Relaxed structures: P63/mmc InSe(0001) on P63/mmc Al5C3N(0001)

3 cells of InSe(0001) on 4 of Al5C3N(0001), with [01-10] along [11-20]; the film is strained by −4.7% and −4.7% in the plane and +2.7% along its normal. The learned potential PET-MAD placed the film on the substrate, for up to three pairs of terminations. DFT then relaxed up to 6 Å on each side of the interface, with the rest of the substrate held and the rest of the film rigid, and the same atoms of each slab alone.

The interface (40 Al, 24 C, 18 In, 8 N and 18 Se atoms), relaxed in r2SCAN+rVV10:
108
Lattice="6.6445 0 0 -3.3223 5.7543 0 0 0 60.48" pbc="T T F"
N -1.659 2.874 7.835
N 1.663 2.874 7.835
N -3.32 5.751 7.835
N 0.002 5.751 7.835
Al 1.663 0.956 7.974
Al 4.985 0.956 7.974
Al 0.001 3.833 7.974
Al 3.324 3.833 7.974
Al 1.662 2.873 9.865
Al 4.985 2.873 9.865
Al 0.001 5.75 9.865
Al 3.324 5.75 9.865
C 1.663 0.955 10.185
C 4.985 0.955 10.185
C 0.002 3.832 10.185
C 3.324 3.832 10.185
Al 1.661 0.959 12.097
Al 4.984 0.959 12.097
Al 0 3.836 12.097
Al 3.322 3.836 12.097
C 0 0 13.087
C 3.322 0 13.087
C -1.661 2.877 13.087
C 1.661 2.877 13.087
Al 0 1.918 14.078
Al 3.322 1.918 14.078
Al -1.661 4.795 14.078
Al 1.661 4.795 14.078
C 0 1.918 15.994
C 3.322 1.918 15.994
C -1.661 4.795 15.994
C 1.661 4.795 15.994
Al 0 0 16.286
Al 3.322 0 16.286
Al -1.661 2.877 16.286
Al 1.661 2.877 16.286
N 0 0 18.276
N 3.322 0 18.276
Al 0 1.918 18.276
Al 3.322 1.918 18.276
N -1.661 2.877 18.276
N 1.661 2.877 18.276
Al -1.661 4.795 18.276
Al 1.661 4.795 18.276
Al 0 0 20.267
Al 3.322 0 20.267
Al -1.661 2.877 20.267
Al 1.661 2.877 20.267
C 0 1.918 20.558
C 3.322 1.918 20.558
C -1.661 4.795 20.558
C 1.661 4.795 20.558
Al -0.003 1.919 22.474
Al 3.322 1.918 22.473
Al -1.662 4.795 22.473
Al 1.661 4.795 22.476
C 3.321 0 23.466
C -1.661 2.877 23.464
C 1.661 2.879 23.466
C 3.32 5.753 23.466
Al 1.657 0.961 24.456
Al 4.981 0.963 24.471
Al -0.005 3.836 24.47
Al 3.33 3.832 24.469
C 1.654 0.963 26.387
C 4.98 0.958 26.408
C -0.001 3.839 26.407
C 3.329 3.833 26.406
Al 3.316 0.003 26.634
Al 1.662 2.88 26.628
Al 3.319 5.752 26.63
Al -1.657 2.874 26.675
Se 2.018 0.75 29.828
Se -1.318 2.671 29.812
Se 2.012 4.599 29.805
In 4.228 0.75 31.202
In 0.907 2.682 31.185
In -2.424 4.588 31.194
In 4.228 0.757 33.971
In 0.902 2.675 33.966
In -2.42 4.591 33.968
Se 2.011 0.756 35.339
Se -1.312 2.674 35.339
Se 2.011 4.592 35.339
Se 4.228 0.752 38.511
Se 0.906 2.671 38.511
Se -2.417 4.589 38.511
In 2.013 0.752 39.88
In -1.309 2.67 39.88
In 2.013 4.588 39.88
In 2.007 0.755 42.654
In -1.315 2.673 42.654
In 2.007 4.591 42.654
Se 4.222 0.755 44.022
Se 0.9 2.673 44.022
Se -2.422 4.591 44.022
Se 2.01 0.753 47.2
Se -1.312 2.671 47.2
Se 2.01 4.589 47.2
In 4.225 0.752 48.567
In 0.903 2.671 48.567
In -2.42 4.589 48.567
In 4.234 0.748 51.339
In 0.912 2.666 51.339
In -2.41 4.584 51.339
Se 2.02 0.746 52.708
Se -1.302 2.664 52.708
Se 2.02 4.583 52.708

The strained slab of P63/mmc InSe(0001) alone (18 In and 18 Se atoms), relaxed in r2SCAN+rVV10:
36
Lattice="6.6445 0 0 -3.3223 5.7543 0 0 0 36" pbc="T T F"
Se 2.015 0.76 6.562
Se -1.307 2.678 6.562
Se 2.015 4.596 6.562
In 4.229 0.76 7.932
In 0.907 2.678 7.932
In -2.415 4.596 7.932
In 4.22 0.763 10.703
In 0.897 2.681 10.703
In -2.425 4.599 10.703
Se 2.004 0.764 12.068
Se -1.318 2.682 12.068
Se 2.004 4.6 12.068
Se 4.221 0.76 15.241
Se 0.899 2.678 15.241
Se -2.423 4.596 15.241
In 2.006 0.76 16.61
In -1.316 2.678 16.61
In 2.006 4.596 16.61
In 2 0.763 19.383
In -1.322 2.681 19.383
In 2 4.599 19.383
Se 4.216 0.763 20.752
Se 0.893 2.681 20.752
Se -2.429 4.599 20.752
Se 2.003 0.761 23.929
Se -1.319 2.679 23.929
Se 2.003 4.597 23.929
In 4.218 0.76 25.297
In 0.896 2.678 25.297
In -2.427 4.596 25.297
In 4.228 0.755 28.068
In 0.905 2.674 28.068
In -2.417 4.592 28.068
Se 2.014 0.754 29.438
Se -1.309 2.672 29.438
Se 2.014 4.59 29.438

The interface (40 Al, 24 C, 18 In, 8 N and 18 Se atoms), relaxed in r2SCAN+rVV10:
108
Lattice="6.6445 0 0 -3.3223 5.7543 0 0 0 60.48" pbc="T T F"
Al 1.66 2.876 7.784
Al 4.983 2.876 7.784
Al -0.001 5.753 7.784
Al 3.322 5.753 7.784
C 0 1.917 8.027
C 3.322 1.917 8.027
C -1.662 4.794 8.027
C 1.661 4.794 8.027
Al 0.003 1.916 9.969
Al 3.326 1.916 9.969
Al -1.658 4.793 9.969
Al 1.665 4.793 9.969
C -1.66 2.875 10.976
C 1.662 2.875 10.976
C -3.322 5.753 10.976
C 0.001 5.753 10.976
Al 1.661 0.958 11.961
Al 4.984 0.958 11.961
Al 0 3.835 11.961
Al 3.323 3.835 11.961
C 1.661 0.959 13.875
C 4.983 0.959 13.875
C 0 3.836 13.875
C 3.322 3.836 13.875
Al 0 0 14.166
Al 3.322 0 14.166
Al -1.661 2.877 14.166
Al 1.661 2.877 14.166
N 0 0 16.157
N 3.322 0 16.157
Al 1.661 0.959 16.157
Al 4.983 0.959 16.157
N -1.661 2.877 16.157
N 1.661 2.877 16.157
Al 0 3.836 16.157
Al 3.322 3.836 16.157
Al 0 0 18.147
Al 3.322 0 18.147
Al -1.661 2.877 18.147
Al 1.661 2.877 18.147
C 1.661 0.959 18.439
C 4.983 0.959 18.439
C 0 3.836 18.439
C 3.322 3.836 18.439
Al 1.661 0.959 20.355
Al 4.983 0.959 20.355
Al 0 3.836 20.355
Al 3.322 3.836 20.355
C 0 0 21.346
C 3.322 0 21.346
C -1.661 2.877 21.346
C 1.661 2.877 21.346
Al -0.001 1.917 22.34
Al 3.322 1.92 22.34
Al -1.659 4.795 22.34
Al 1.661 4.796 22.34
C -0.002 1.915 24.254
C 3.321 1.922 24.254
C -1.655 4.794 24.254
C 1.661 4.796 24.254
Al 3.324 0.006 24.565
Al 1.658 2.877 24.565
Al 4.983 2.876 24.567
Al -3.318 5.751 24.563
Al 1.662 4.796 26.446
Al -0.002 1.914 26.454
Al 3.32 1.923 26.464
Al -1.655 4.793 26.457
N 3.326 0.007 26.587
N -1.661 2.876 26.592
N 1.654 2.879 26.584
N -3.317 5.748 26.58
Se 6.124 0.752 29.847
Se 2.82 2.648 29.843
Se -0.529 4.562 29.839
In 1.7 0.735 31.211
In 5.019 2.656 31.232
In 1.695 4.573 31.197
In 1.697 0.735 33.987
In 5.019 2.654 33.995
In 1.696 4.57 33.982
Se 6.126 0.735 35.359
Se 2.804 2.653 35.359
Se -0.518 4.571 35.359
Se 1.699 0.731 38.531
Se 5.021 2.65 38.531
Se 1.699 4.568 38.531
In 6.128 0.731 39.9
In 2.806 2.649 39.9
In -0.516 4.567 39.9
In 6.123 0.734 42.673
In 2.8 2.652 42.673
In -0.522 4.57 42.673
Se 1.693 0.734 44.042
Se 5.016 2.652 44.042
Se 1.693 4.57 44.042
Se 6.125 0.732 47.219
Se 2.803 2.65 47.219
Se -0.519 4.568 47.219
In 1.696 0.731 48.587
In 5.018 2.65 48.587
In 1.696 4.568 48.587
In 1.705 0.727 51.359
In 5.028 2.645 51.359
In 1.705 4.563 51.359
Se 6.136 0.725 52.728
Se 2.814 2.643 52.728
Se -0.509 4.562 52.728
